Relaxed point defects in YTaO4 (P2/c)

Each is one defect in a periodic cell, named by the atoms that it adds and removes. Nearby atoms may have rearranged, and its site needn't be the most stable one. Unless it was free, the lattice is the bulk crystal's, which may come from another functional.

Ba in place of one Y atom (BaO96Ta24Y23, charge -1), relaxed in r2SCAN:
144
Lattice="-6.3083 0 10.5438 -4.5188 10.9189 -5.2707 -4.5188 -10.9189 -5.2707" pbc="T T T"
O -7.965 -2.395 -7.961
O -7.843 3.179 -7.827
O -7.978 0.354 -7.198
Ta -6.929 -3.788 -6.589
Y -9.478 -1.297 -6.548
Ta -6.883 1.686 -6.55
O -5.726 -4.975 -5.798
O -10.865 0.483 -5.77
O -5.664 0.482 -5.772
O -5.75 5.907 -5.794
O -6.011 -7.739 -5.348
O -8.263 -3.07 -5.304
O -8.243 2.382 -5.27
O -5.901 -2.365 -5.235
O -5.874 3.088 -5.206
O -5.888 8.525 -5.211
O -8.448 -0.47 -4.686
O -8.416 5.01 -4.739
Ba -4.669 -9.644 -3.952
Ta -7.256 -7.097 -3.952
Y -4.667 -4.163 -3.952
Y -4.668 1.298 -3.952
Y -4.668 6.725 -3.952
Y -9.788 -4.177 -3.947
Ta -7.228 -1.665 -3.937
Y -9.783 1.294 -3.947
Ta -7.235 3.795 -3.942
O -6.049 -5.871 -3.188
O -11.165 -0.447 -3.149
O -6.062 -0.441 -3.149
O -6.04 5 -3.148
O -6.195 10.371 -2.987
O -8.56 -2.392 -2.655
O -3.434 -2.365 -2.668
O -8.561 3.082 -2.654
O -3.461 3.088 -2.698
O -11.302 -3.068 -2.594
O -6.191 -3.061 -2.587
O -11.295 2.417 -2.592
O -6.198 2.392 -2.588
O -6.213 7.777 -2.599
O -6.284 -8.348 -2.479
O -8.701 -5.007 -2.12
O -3.609 -4.975 -2.106
O -8.719 0.463 -2.102
O -3.672 0.483 -2.132
O -8.711 5.893 -2.111
O -3.585 5.907 -2.109
Ta -2.453 1.687 -1.353
Ta -7.547 -9.236 -1.291
Y -4.979 -6.712 -1.317
Ta -7.527 -3.791 -1.313
Ta -2.407 -3.788 -1.314
Y -10.084 -1.271 -1.315
Y -4.969 -1.263 -1.319
Ta -12.615 1.685 -1.34
Ta -7.523 1.666 -1.309
Y -10.081 4.184 -1.304
Y -4.969 4.182 -1.313
Ta -7.531 7.102 -1.311
O -1.36 0.353 -0.704
O -11.45 -5.026 -0.52
O -6.345 -5.006 -0.514
O -11.434 0.471 -0.534
O -6.352 0.45 -0.507
O -6.35 5.9 -0.502
O -8.866 -8.502 -0.039
O -8.851 -3.075 -0.033
O -3.756 -3.093 -0.046
O -11.572 -2.423 0.041
O -6.491 -2.386 0.041
O -8.842 2.388 -0.024
O -3.775 2.374 -0.03
O -6.491 3.083 0.038
O -8.86 7.85 -0.036
O -6.491 8.524 0.048
O -6.485 -7.831 0.087
O -11.527 3.073 0.081
O -13.973 -0.554 0.36
O -8.996 -5.884 0.5
O -9.003 -0.457 0.517
O -3.918 -0.477 0.536
O -8.999 5.017 0.519
O -3.918 5.031 0.524
Ta -7.821 -7.088 1.32
Y -10.373 -4.187 1.313
Y -5.27 -4.186 1.327
Ta -12.899 -1.703 1.314
Ta -7.822 -1.663 1.32
Ta -2.743 -1.701 1.327
Y -10.381 1.283 1.311
Y -5.262 1.283 1.329
Ta -12.907 3.823 1.321
Ta -7.822 3.797 1.321
Y -10.375 6.742 1.317
Ta -7.822 9.255 1.321
O -11.747 -5.909 2.108
O -6.647 -5.883 2.14
O -11.727 -0.476 2.106
O -6.641 -0.456 2.123
O -11.725 5.031 2.116
O -6.646 5.017 2.122
O -9.158 -7.831 2.553
O -9.152 -2.386 2.6
O -4.07 -2.423 2.599
O -9.153 3.083 2.602
O -4.117 3.073 2.558
O -9.152 8.523 2.594
O -11.887 -3.093 2.687
O -6.792 -3.075 2.674
O -11.869 2.374 2.669
O -6.802 2.388 2.664
O -9.3 -10.434 3.144
O -9.292 0.45 3.147
O -9.292 5.899 3.142
O -9.298 -5.006 3.154
O -4.212 0.471 3.176
Ta -8.12 1.665 3.949
Y -5.562 4.182 3.944
Y -10.686 9.622 3.918
Y -10.664 -6.711 3.957
Ta -8.116 -3.791 3.954
Y -10.674 -1.263 3.96
Y -5.559 -1.271 3.955
Y -10.674 4.183 3.953
Ta -8.112 7.101 3.952
O -6.925 0.463 4.742
O -6.942 -5.007 4.76
O -9.36 -8.347 5.12
O -9.452 -3.061 5.227
O -9.445 2.392 5.228
O -9.428 7.773 5.241
O -7.083 -2.392 5.297
O -7.082 3.082 5.295
O -9.594 -5.87 5.828
O -9.581 -0.44 5.79
O -4.48 -0.448 5.792
O -9.604 4.999 5.788
Ta -8.415 -1.665 6.578
Y -5.859 1.295 6.587
Ta -8.408 3.795 6.581
O -7.196 -0.469 7.327
O -7.381 -3.069 7.945
O -7.4 2.382 7.911

Ce in place of one Ta atom (CeO48Ta11Y12, charge -2, atomic moments summing to 0.9 μB), loosely relaxed in r2SCAN:
72
Lattice="5.7118 -5.4594 -5.2723 5.7118 5.4594 -5.2723 3.9223 0 10.5422" pbc="T T T"
O 9.926 -0.47 -8.408
Y 11.002 -1.332 -6.598
Ta 8.382 1.603 -6.554
O 9.543 0.377 -5.717
O 7.001 -3.103 -5.44
O 9.594 -2.553 -5.36
O 7.062 2.477 -5.366
O 6.728 -0.182 -4.999
O 12.049 -0.487 -4.758
Y 5.523 1.287 -4.022
Ta 8.121 3.79 -3.955
Y 5.614 -4.17 -3.897
Ce 8.12 -1.441 -3.949
Y 10.722 1.29 -3.889
O 4.196 -0.487 -3.151
O 9.529 -0.186 -2.92
O 4 2.354 -2.674
O 6.778 3.014 -2.722
O 3.974 -3.129 -2.561
O 9.233 -3.098 -2.468
O 6.648 -2.563 -2.547
O 9.179 2.473 -2.545
O 6.705 0.373 -2.197
O 6.699 -5.105 -2.091
O 11.891 0.453 -2.092
Ta 7.86 1.603 -1.355
Ta 7.82 -3.788 -1.317
Y 5.244 -1.332 -1.314
Y 10.409 -1.261 -1.299
Ta 2.706 1.674 -1.317
O 3.833 0.36 -0.546
O 14.17 0.482 -0.484
O 8.987 0.447 -0.43
O 6.555 2.329 -0.078
O 6.532 -3.106 0.04
O 11.608 2.388 -0.028
O 8.889 3.076 0.042
O 3.754 -2.441 0.083
O 8.872 -2.378 0.076
O 6.317 -0.468 0.497
O 1.23 -0.436 0.542
O 11.484 -0.429 0.518
Ta 7.516 -1.655 1.319
Ta 12.65 -1.658 1.312
Y 4.914 1.291 1.261
Y 10.082 1.306 1.316
Ta 7.556 3.795 1.303
O 3.589 -0.437 2.094
O 8.684 -0.427 2.114
O 8.718 5.01 2.119
O 6.209 -2.35 2.635
O 11.296 -2.375 2.559
O 6.198 3.093 2.562
O 11.276 3.075 2.591
O 8.567 -3.064 2.677
O 8.558 2.39 2.661
O 11.181 0.446 3.057
O 5.994 0.481 3.117
Y 9.758 -1.262 3.931
Y 4.649 -1.245 3.949
Ta 7.174 1.692 3.911
Ta 7.279 -3.765 3.993
Y 9.805 4.216 3.955
O 8.275 0.452 4.724
O 3.287 0.428 4.789
O 5.887 2.392 5.228
O 8.254 -2.364 5.343
O 8.244 3.108 5.268
O 5.736 -0.451 5.784
Ta 6.898 -1.664 6.603
Y 4.371 1.284 6.589
O 5.452 0.429 8.387

Ce in place of one Ta atom (CeO96Ta23Y24, charge -1), relaxed in r2SCAN:
144
Lattice="-6.3083 0 10.5438 -4.5188 10.9189 -5.2707 -4.5188 -10.9189 -5.2707" pbc="T T T"
O -7.978 -2.39 -7.964
O -8.065 2.935 -7.854
O -8.078 0.383 -7.373
Ta -6.962 -3.781 -6.6
Y -9.486 -1.278 -6.59
Ta -6.938 1.664 -6.585
O -5.843 -5.022 -5.804
O -10.861 0.445 -5.796
O -5.754 0.431 -5.764
O -5.764 5.906 -5.721
O -8.28 -3.068 -5.306
O -8.244 2.355 -5.252
O -5.917 -7.845 -5.247
O -5.911 -2.39 -5.23
O -5.889 3.068 -5.195
O -5.887 8.53 -5.234
O -8.413 4.989 -4.761
O -8.426 -0.464 -4.737
Ta -7.233 -7.136 -3.955
Y -9.783 -4.191 -3.952
Y -4.71 -4.17 -3.993
Y -9.783 1.267 -3.952
Y -4.678 1.267 -3.953
Y -4.633 -9.64 -3.934
Ta -7.235 -1.663 -3.945
Ta -7.229 3.786 -3.938
Y -4.666 6.741 -3.945
O -11.141 -0.464 -3.167
O -6.047 10.456 -3.158
O -6.055 -5.926 -3.144
O -6.049 -0.461 -3.138
O -6.058 5.004 -3.131
O -8.558 -2.393 -2.667
O -3.451 -2.415 -2.699
O -11.322 2.355 -2.652
O -3.447 3.069 -2.667
O -6.225 -8.561 -2.623
O -11.287 -3.068 -2.598
O -6.199 -3.076 -2.583
O -6.188 2.377 -2.581
O -8.556 3.064 -2.649
O -6.194 7.841 -2.599
O -3.502 -5.087 -2.211
O -8.701 -5.013 -2.12
O -8.705 0.444 -2.109
O -3.597 0.437 -2.111
O -8.713 5.902 -2.115
O -3.628 5.917 -2.112
Ta -7.534 -9.272 -1.328
Y -4.966 -6.773 -1.32
Ta -7.523 -3.806 -1.31
Ta -2.384 -3.835 -1.338
Y -10.081 -1.278 -1.314
Y -4.962 -1.303 -1.319
Ta -7.514 1.647 -1.305
Ta -12.628 1.664 -1.319
Ta -2.413 1.651 -1.313
Y -10.082 4.146 -1.314
Y -4.969 4.171 -1.314
Ta -7.525 7.112 -1.324
O -11.419 -5.002 -0.522
O -6.334 -5.016 -0.519
O -11.489 0.383 -0.532
O -6.337 0.428 -0.512
O -1.227 0.449 -0.514
O -6.346 5.906 -0.514
O -8.86 -8.542 -0.053
O -3.728 -3.116 -0.077
O -11.502 2.935 -0.051
O -8.849 7.843 -0.05
O -6.492 -7.855 0.016
O -8.853 -3.078 -0.035
O -8.823 2.357 -0.011
O -3.751 2.363 -0.035
O -6.475 3.059 0.045
O -6.49 8.526 0.034
O -11.588 -2.39 0.059
O -6.484 -2.408 0.06
O -8.99 -5.914 0.497
O -14.119 -0.45 0.52
O -9.001 -0.462 0.524
O -3.892 -0.481 0.513
O -8.993 4.993 0.51
O -3.909 4.99 0.527
Ta -7.819 -7.132 1.304
Y -10.381 -4.178 1.311
Y -5.265 -4.199 1.319
Ta -12.937 -1.662 1.32
Ta -7.833 -1.68 1.328
Ta -2.696 -1.68 1.309
Y -10.414 1.279 1.301
Y -5.264 1.257 1.319
Ta -7.815 3.783 1.321
Ce -12.937 3.997 1.32
Ta -7.813 9.256 1.312
Y -10.338 6.749 1.359
O -11.763 -5.911 2.094
O -6.635 -5.93 2.127
O -11.755 -0.45 2.119
O -6.637 -0.481 2.125
O -6.621 4.99 2.11
O -11.565 5.186 2.299
O -9.158 -7.851 2.562
O -9.161 -2.389 2.6
O -4.045 -2.408 2.577
O -9.131 3.073 2.613
O -4.054 3.059 2.592
O -9.137 8.529 2.597
O -11.915 -3.071 2.676
O -6.801 -3.116 2.714
O -6.778 2.363 2.672
O -11.844 2.387 2.782
O -9.294 -10.488 3.131
O -9.284 -5.012 3.087
O -4.192 0.428 3.149
O -9.303 0.449 3.152
O -9.204 5.897 3.17
Y -10.715 -6.746 3.915
Y -10.671 9.656 3.947
Ta -8.145 -3.835 3.975
Y -10.684 -1.263 3.963
Y -5.566 -1.303 3.956
Ta -8.116 1.651 3.95
Y -10.641 4.173 3.995
Y -5.559 4.172 3.951
Ta -8.085 7.138 3.966
O -6.932 0.437 4.747
O -7.026 -5.087 4.848
O -9.512 -8.532 5.129
O -9.467 -3.027 5.199
O -9.44 2.37 5.247
O -9.441 7.847 5.235
O -7.078 -2.415 5.337
O -7.082 3.069 5.304
O -9.79 -5.732 5.611
O -4.48 -0.461 5.776
O -9.596 -0.442 5.799
O -9.592 5.008 5.816
Ta -8.418 -1.667 6.59
Y -5.851 1.267 6.59
Ta -8.418 3.773 6.59
O -7.24 -0.442 7.381
O -7.397 2.37 7.934
O -7.37 -3.027 7.982

Ce in place of one Ta atom (CeO96Ta23Y24, charge +1), relaxed in r2SCAN:
144
Lattice="-6.3083 0 10.5438 -4.5188 10.9189 -5.2707 -4.5188 -10.9189 -5.2707" pbc="T T T"
O -7.975 -2.382 -7.954
O -8.089 2.951 -7.909
O -8.104 0.416 -7.38
Ta -6.957 -3.781 -6.597
Y -9.494 -1.282 -6.589
Ta -6.948 1.663 -6.568
O -5.804 -5.007 -5.806
O -10.862 0.448 -5.792
O -5.753 0.441 -5.786
O -5.733 5.892 -5.801
O -8.275 -3.065 -5.302
O -8.26 2.382 -5.281
O -5.907 -7.86 -5.24
O -5.909 -2.382 -5.224
O -5.897 3.062 -5.206
O -5.891 8.514 -5.243
O -8.404 5.009 -4.766
O -8.421 -0.448 -4.745
Y -4.664 -9.659 -3.958
Ta -7.231 -7.13 -3.958
Y -9.783 -4.193 -3.951
Y -4.743 -4.141 -3.956
Y -9.783 1.277 -3.951
Y -4.664 6.738 -3.959
Ta -7.244 -1.658 -3.946
Y -4.672 1.265 -3.944
Ta -7.227 3.796 -3.944
O -6.051 -0.453 -3.15
O -11.147 -0.447 -3.157
O -6.047 5.013 -3.155
O -6.044 10.455 -3.165
O -6.056 -5.913 -3.145
O -8.563 -2.392 -2.664
O -3.444 -2.413 -2.675
O -8.555 3.071 -2.664
O -3.445 3.061 -2.667
O -6.208 -8.546 -2.605
O -11.292 -3.065 -2.6
O -6.207 -3.063 -2.577
O -11.306 2.383 -2.622
O -6.189 2.384 -2.588
O -6.188 7.841 -2.606
O -3.492 -5.09 -2.213
O -8.705 -5.013 -2.111
O -8.704 0.448 -2.11
O -3.598 0.432 -2.114
O -8.709 5.909 -2.114
O -3.617 5.919 -2.117
Ta -7.535 -9.263 -1.32
Y -4.99 -6.742 -1.306
Ta -7.536 -3.8 -1.303
Ta -2.399 -3.819 -1.336
Y -10.074 -1.282 -1.314
Y -4.972 -1.292 -1.316
Ta -2.421 1.647 -1.314
Ta -12.618 1.662 -1.335
Ta -7.512 1.655 -1.312
Y -10.057 4.177 -1.327
Y -4.969 4.178 -1.319
Ta -7.512 7.119 -1.328
O -11.431 -5 -0.514
O -6.338 -5.009 -0.517
O -11.462 0.416 -0.523
O -6.339 0.436 -0.515
O -1.227 0.44 -0.528
O -6.343 5.907 -0.521
O -3.736 -3.107 -0.068
O -8.841 7.856 -0.054
O -8.859 -8.535 -0.044
O -6.493 -7.847 0.033
O -8.86 -3.078 -0.026
O -8.839 2.373 -0.027
O -3.749 2.371 -0.035
O -11.476 2.95 0.007
O -6.489 3.063 0.044
O -6.485 8.527 0.033
O -11.591 -2.382 0.052
O -6.49 -2.402 0.061
O -9.001 -5.906 0.523
O -9.003 -0.464 0.533
O -3.891 -0.473 0.514
O -14.112 -0.444 0.516
O -8.993 5.005 0.514
O -3.901 4.995 0.522
Ta -7.82 -7.122 1.312
Y -10.384 -4.181 1.328
Y -5.265 -4.189 1.32
Ta -12.937 -1.664 1.321
Ta -7.827 -1.68 1.334
Ta -2.702 -1.68 1.306
Y -10.383 1.259 1.326
Y -5.264 1.261 1.32
Ta -7.817 3.789 1.326
Ce -12.936 3.978 1.32
Y -10.305 6.778 1.325
Ta -7.804 9.26 1.315
O -11.766 -5.915 2.095
O -6.644 -5.91 2.135
O -6.638 -0.473 2.126
O -11.762 -0.444 2.125
O -6.629 4.995 2.117
O -11.522 5.108 2.223
O -9.151 -7.858 2.574
O -9.157 -2.405 2.612
O -4.04 -2.402 2.579
O -9.141 3.059 2.609
O -4.04 3.062 2.595
O -9.139 8.537 2.593
O -11.914 -3.066 2.675
O -6.793 -3.108 2.708
O -6.78 2.371 2.674
O -11.888 2.413 2.765
O -9.295 -10.478 3.154
O -9.315 -5.027 3.17
O -9.302 0.44 3.167
O -4.188 0.436 3.154
O -9.245 5.912 3.175
Y -10.747 -6.772 3.889
Ta -8.13 -3.819 3.976
Y -10.682 -1.284 3.957
Y -5.557 -1.292 3.955
Ta -8.108 1.647 3.953
Y -10.609 4.148 4.023
Y -5.56 4.178 3.957
Ta -8.09 7.138 3.966
Y -10.674 9.635 3.956
O -6.931 0.432 4.753
O -7.039 -5.091 4.854
O -9.467 -8.506 5.146
O -9.465 -3.081 5.234
O -9.446 2.37 5.242
O -9.442 7.853 5.238
O -7.085 -2.414 5.315
O -7.084 3.06 5.306
O -9.836 -5.812 5.692
O -9.603 -0.469 5.798
O -4.478 -0.453 5.79
O -9.589 5.004 5.817
Ta -8.418 -1.681 6.591
Y -5.857 1.265 6.583
Ta -8.418 3.766 6.591
O -7.234 -0.468 7.385
O -7.372 -3.081 7.95
O -7.391 2.371 7.941

Ce in place of one Ta atom (CeO96Ta23Y24, atomic moments summing to 0.9 μB), relaxed in r2SCAN:
144
Lattice="-6.3083 0 10.5438 -4.5188 10.9189 -5.2707 -4.5188 -10.9189 -5.2707" pbc="T T T"
O -7.975 -2.385 -7.958
O -8.075 2.956 -7.891
O -8.097 0.404 -7.378
Ta -6.959 -3.78 -6.598
Y -9.489 -1.276 -6.591
Ta -6.944 1.661 -6.58
O -5.818 -5.011 -5.804
O -10.863 0.449 -5.793
O -5.755 0.438 -5.774
O -5.739 5.901 -5.78
O -8.277 -3.065 -5.303
O -8.253 2.375 -5.271
O -5.912 -7.853 -5.244
O -5.911 -2.383 -5.225
O -5.894 3.067 -5.204
O -5.889 8.522 -5.241
O -8.405 5.004 -4.766
O -8.424 -0.452 -4.741
Ta -7.233 -7.131 -3.956
Y -9.783 -4.19 -3.952
Y -4.737 -4.146 -3.967
Y -9.783 1.277 -3.952
Y -4.665 6.741 -3.956
Y -4.652 -9.648 -3.946
Ta -7.242 -1.657 -3.945
Y -4.678 1.265 -3.95
Ta -7.227 3.794 -3.942
O -11.142 -0.452 -3.162
O -6.05 5.012 -3.15
O -6.046 10.456 -3.164
O -6.054 -5.917 -3.147
O -6.05 -0.456 -3.143
O -8.561 -2.39 -2.664
O -3.446 -2.408 -2.682
O -8.556 3.071 -2.659
O -3.446 3.065 -2.669
O -6.216 -8.549 -2.61
O -11.289 -3.065 -2.6
O -6.205 -3.066 -2.578
O -11.312 2.375 -2.633
O -6.188 2.382 -2.586
O -6.19 7.841 -2.605
O -3.496 -5.081 -2.217
O -8.704 -5.011 -2.114
O -8.703 0.449 -2.111
O -3.598 0.434 -2.114
O -8.71 5.909 -2.115
O -3.622 5.92 -2.118
Ta -7.534 -9.263 -1.324
Y -4.98 -6.755 -1.314
Ta -7.532 -3.8 -1.305
Ta -2.395 -3.82 -1.338
Y -10.077 -1.276 -1.313
Y -4.97 -1.294 -1.315
Ta -2.419 1.647 -1.316
Ta -12.622 1.661 -1.324
Ta -7.513 1.656 -1.309
Y -10.068 4.164 -1.319
Y -4.97 4.178 -1.319
Ta -7.516 7.118 -1.328
O -11.426 -4.999 -0.514
O -6.337 -5.009 -0.519
O -11.469 0.405 -0.526
O -6.337 0.436 -0.512
O -1.228 0.445 -0.524
O -6.343 5.908 -0.519
O -3.734 -3.109 -0.07
O -8.843 7.853 -0.055
O -8.859 -8.537 -0.047
O -6.491 -7.847 0.026
O -8.858 -3.077 -0.028
O -8.831 2.37 -0.023
O -3.747 2.368 -0.036
O -11.49 2.957 -0.013
O -6.479 3.065 0.045
O -6.486 8.528 0.031
O -11.591 -2.385 0.054
O -6.488 -2.402 0.06
O -8.997 -5.907 0.517
O -9.001 -0.463 0.53
O -3.891 -0.476 0.513
O -14.115 -0.446 0.516
O -8.994 5.002 0.514
O -3.904 4.995 0.523
Ta -7.82 -7.125 1.309
Y -10.382 -4.178 1.324
Y -5.264 -4.194 1.319
Ta -12.937 -1.661 1.32
Ta -7.83 -1.679 1.331
Ta -2.698 -1.679 1.306
Y -10.395 1.271 1.313
Y -5.264 1.262 1.319
Ta -7.814 3.788 1.323
Ce -12.937 3.977 1.32
Y -10.31 6.773 1.334
Ta -7.805 9.262 1.312
O -11.765 -5.914 2.094
O -6.643 -5.914 2.133
O -6.637 -0.475 2.125
O -11.759 -0.446 2.123
O -6.626 4.996 2.115
O -11.547 5.153 2.264
O -9.153 -7.853 2.571
O -9.159 -2.397 2.609
O -4.041 -2.402 2.578
O -9.135 3.066 2.611
O -4.05 3.065 2.593
O -9.137 8.535 2.592
O -11.913 -3.067 2.676
O -6.795 -3.109 2.708
O -6.781 2.368 2.674
O -11.87 2.405 2.766
O -9.292 -10.481 3.141
O -9.308 -5.018 3.147
O -9.301 0.444 3.162
O -4.191 0.435 3.15
O -9.23 5.908 3.171
Y -10.739 -6.767 3.895
Ta -8.134 -3.82 3.976
Y -10.686 -1.272 3.96
Y -5.558 -1.294 3.952
Ta -8.11 1.647 3.954
Y -10.617 4.152 4.016
Y -5.559 4.178 3.956
Ta -8.088 7.139 3.966
Y -10.67 9.646 3.951
O -6.931 0.433 4.752
O -7.031 -5.08 4.854
O -9.485 -8.514 5.144
O -9.467 -3.061 5.223
O -9.444 2.37 5.243
O -9.442 7.851 5.235
O -7.082 -2.408 5.32
O -7.082 3.064 5.306
O -9.808 -5.765 5.646
O -9.6 -0.458 5.8
O -4.479 -0.457 5.78
O -9.59 5.005 5.817
Ta -8.418 -1.674 6.591
Y -5.851 1.265 6.587
Ta -8.418 3.769 6.59
O -7.236 -0.458 7.382
O -7.392 2.37 7.939
O -7.37 -3.062 7.959

Ga in place of one Ta atom (GaO48Ta11Y12, charge -2), loosely relaxed in r2SCAN:
72
Lattice="5.7118 -5.4594 -5.2723 5.7118 5.4594 -5.2723 3.9223 0 10.5422" pbc="T T T"
O 9.916 -0.462 -8.447
Y 10.935 -1.305 -6.579
Ta 8.411 1.654 -6.586
O 9.631 0.46 -5.83
O 6.991 -3.103 -5.407
O 7.075 2.42 -5.332
O 9.392 -2.405 -5.228
O 12.047 -0.475 -4.751
O 6.917 -0.395 -4.786
Ga 8.119 -1.567 -3.959
Y 5.606 1.215 -3.974
Ta 8.122 3.791 -3.953
Y 5.63 -4.135 -3.931
Y 10.633 1.211 -3.932
O 4.197 -0.476 -3.156
O 9.331 -0.405 -3.128
O 6.853 -2.404 -2.679
O 6.789 3.058 -2.684
O 4.032 -3.083 -2.594
O 4.041 2.388 -2.612
O 9.163 2.418 -2.576
O 9.255 -3.112 -2.493
O 6.649 -5.018 -2.099
O 6.609 0.46 -2.078
O 11.771 0.455 -2.108
Y 10.315 -1.282 -1.391
Ta 7.833 -3.759 -1.336
Y 5.309 -1.307 -1.328
Ta 2.699 1.702 -1.297
Ta 7.826 1.655 -1.321
O 3.88 0.441 -0.533
O 8.982 0.451 -0.484
O 14.14 0.472 -0.507
O 6.487 -3.072 -0.022
O 3.739 -2.4 0.05
O 6.497 2.376 -0.038
O 11.598 2.362 -0.013
O 8.861 3.069 0.03
O 8.855 -2.385 0.061
O 6.326 -0.462 0.54
O 11.45 -0.477 0.498
O 1.234 -0.444 0.534
Ta 7.514 -1.671 1.34
Ta 12.649 -1.671 1.296
Y 4.9 1.322 1.299
Y 10.08 1.253 1.316
Ta 7.534 3.791 1.313
O 8.713 -0.476 2.135
O 3.588 -0.447 2.107
O 8.718 4.992 2.121
O 6.195 -2.362 2.644
O 11.309 -2.382 2.577
O 8.566 2.363 2.65
O 6.222 3.093 2.608
O 11.303 3.07 2.607
O 8.538 -3.115 2.657
O 6.024 0.47 3.146
O 11.181 0.451 3.115
Ta 7.222 1.665 3.941
Ta 7.231 -3.794 3.967
Y 4.652 -1.255 3.953
Y 9.848 -1.282 4.025
Y 9.804 4.205 3.958
O 8.394 0.455 4.744
O 3.281 0.441 4.772
O 8.23 -2.365 5.301
O 5.915 2.342 5.255
O 8.256 3.1 5.263
O 5.734 -0.468 5.791
Ta 6.919 -1.669 6.598
Y 4.369 1.28 6.591
O 5.455 0.446 8.414

Ga in place of one Ta atom (GaO48Ta11Y12), loosely relaxed in r2SCAN:
72
Lattice="5.7118 -5.4594 -5.2723 5.7118 5.4594 -5.2723 3.9223 0 10.5422" pbc="T T T"
O 9.89 -0.426 -8.391
Ta 8.411 1.68 -6.588
Y 10.956 -1.283 -6.537
O 9.559 0.443 -5.79
O 6.887 -2.956 -5.445
O 9.423 -2.555 -5.169
O 7.103 2.303 -5.24
O 7.088 -1.506 -5.059
O 12.035 -0.467 -4.728
Y 5.579 -4.176 -3.858
Y 10.628 1.236 -3.917
Y 5.487 1.383 -3.928
Ta 8.129 3.796 -3.946
Ga 8.391 -1.799 -3.686
O 4.208 -0.425 -3.199
O 9.344 -0.389 -3.094
O 6.76 3.093 -2.681
O 4.045 -3.052 -2.609
O 6.876 -2.482 -2.644
O 4.056 2.423 -2.588
O 9.143 2.435 -2.581
O 9.278 -3.12 -2.482
O 6.661 0.439 -2.25
O 6.634 -5.052 -2.06
O 11.77 0.47 -2.092
Y 5.3 -1.312 -1.394
Ta 7.807 1.639 -1.358
Ta 7.822 -3.798 -1.294
Y 10.369 -1.259 -1.328
Ta 2.79 1.724 -1.298
O 3.908 0.411 -0.596
O 8.984 0.475 -0.511
O 14.124 0.51 -0.472
O 6.5 2.368 -0.067
O 6.473 -3.097 -0.014
O 3.72 -2.368 0.012
O 11.58 2.406 -0.02
O 8.859 3.083 0.047
O 8.84 -2.392 0.059
O 6.308 -0.457 0.445
O 1.245 -0.423 0.534
O 11.443 -0.397 0.521
Ta 7.454 -1.675 1.279
Ta 12.621 -1.599 1.301
Y 4.97 1.257 1.297
Y 10.05 1.324 1.307
Ta 7.548 3.812 1.324
O 8.625 -0.399 2.021
O 3.603 -0.442 2.104
O 8.704 5.044 2.136
O 6.169 -2.368 2.604
O 11.324 -2.352 2.557
O 6.228 3.079 2.601
O 11.318 3.119 2.637
O 8.542 -3.037 2.667
O 8.585 2.431 2.69
O 6.08 0.452 3.159
O 11.102 0.486 3.19
Y 9.65 -1.267 3.771
Ta 7.231 1.693 3.942
Ta 7.219 -3.763 3.975
Y 4.654 -1.253 3.968
Y 9.782 4.245 3.959
O 8.48 0.515 4.74
O 3.302 0.434 4.782
O 5.92 2.411 5.234
O 8.195 -2.305 5.251
O 8.275 3.124 5.329
O 5.74 -0.414 5.819
Ta 6.92 -1.64 6.584
Y 4.378 1.31 6.597
O 5.407 0.555 8.516

Ga in place of one Ta atom (GaO48Ta11Y12, charge +2), loosely relaxed in r2SCAN:
72
Lattice="5.7118 -5.4594 -5.2723 5.7118 5.4594 -5.2723 3.9223 0 10.5422" pbc="T T T"
O 9.854 -0.447 -8.413
Y 10.925 -1.288 -6.568
Ta 8.38 1.645 -6.591
O 9.534 0.434 -5.744
O 7.051 -2.948 -5.368
O 7.061 2.342 -5.304
O 9.504 -2.513 -5.226
O 11.984 -0.454 -4.728
Y 5.533 -4.203 -3.957
Y 10.702 1.34 -4.007
Y 5.429 1.408 -3.983
Ta 8.116 3.821 -3.969
Ga 8.173 -2.213 -3.933
O 4.283 -0.493 -3.25
O 8.773 -0.499 -3.216
O 7.707 0.455 -3.214
O 6.754 -2.503 -2.722
O 6.816 2.998 -2.688
O 4.013 -3.095 -2.604
O 9.219 -3.119 -2.568
O 4.026 2.402 -2.609
O 9.277 2.531 -2.564
O 6.631 -5.088 -2.12
O 6.724 0.347 -2.064
O 11.644 0.456 -2.143
Y 5.222 -1.412 -1.377
Ta 7.805 -3.844 -1.349
Y 10.372 -1.339 -1.289
Ta 2.711 1.67 -1.334
Ta 7.983 1.837 -1.286
O 3.897 0.4 -0.63
O 9.038 0.47 -0.618
O 14.058 0.419 -0.536
O 6.469 -3.111 -0.073
O 6.528 2.399 -0.071
O 11.597 2.382 -0.057
O 3.709 -2.404 0.031
O 8.834 -2.42 0.013
O 8.88 3.076 0.025
O 6.33 -0.481 0.407
O 1.212 -0.449 0.497
O 11.412 -0.45 0.514
Y 4.992 1.236 1.227
Ta 7.497 -1.67 1.252
Ta 12.612 -1.65 1.295
Y 10.093 1.273 1.33
Ta 7.482 3.808 1.319
O 8.698 -0.459 2.032
O 3.584 -0.405 2.061
O 8.674 5.015 2.098
O 6.202 -2.393 2.545
O 11.293 -2.418 2.536
O 8.547 2.389 2.647
O 11.292 3.031 2.568
O 6.192 3.09 2.601
O 8.549 -3.082 2.661
O 6.102 0.435 3.087
O 11.099 0.382 3.257
Y 9.687 -1.383 3.814
Ta 7.181 -3.827 3.924
Y 4.719 -1.218 3.91
Ta 7.242 1.649 3.921
Y 9.774 4.188 3.917
O 3.284 0.414 4.737
O 8.491 0.461 4.716
O 5.892 2.399 5.178
O 8.235 -2.405 5.26
O 8.265 3.058 5.326
O 5.787 -0.433 5.778
Ta 6.933 -1.686 6.557
Y 4.364 1.262 6.564
O 5.422 0.458 8.432
